Relaxed crystal structures

Bi2Se (P-3m1), relaxed in r2SCAN+rVV10:
{"group": "P-3m1", "cell": {"a": 4.324, "c": 70.739}, "sites": [["Se", "2d", "1/3", "2/3", 0.0187], ["Bi", "2c", 0, 0, 0.0392], ["Se", "2d", "2/3", "1/3", 0.0656], ["Bi", "2d", "1/3", "2/3", 0.0911], ["Se", "2c", 0, 0, 0.1122], ["Bi", "2d", "2/3", "1/3", 0.1478], ["Bi", "2d", "1/3", "2/3", 0.1718], ["Se", "2c", 0, 0, 0.2075], ["Bi", "2d", "2/3", "1/3", 0.2282], ["Se", "2d", "1/3", "2/3", 0.2543], ["Bi", "2c", 0, 0, 0.2796], ["Se", "2d", "2/3", "1/3", 0.3007], ["Bi", "2d", "1/3", "2/3", 0.335], ["Bi", "2c", 0, 0, 0.3591], ["Bi", "2d", "2/3", "1/3", 0.3963], ["Bi", "2d", "1/3", "2/3", 0.4203], ["Bi", "2c", 0, 0, 0.4574], ["Bi", "2d", "2/3", "1/3", 0.4814]]}

PtBi2 (I4/mmm), relaxed in r2SCAN+rVV10:
{"group": "I4/mmm", "cell": {"a": 3.404, "c": 12.867}, "sites": [["Pt", "2a", 0, 0, 0], ["Bi", "4e", 0, 0, 0.3665]]}
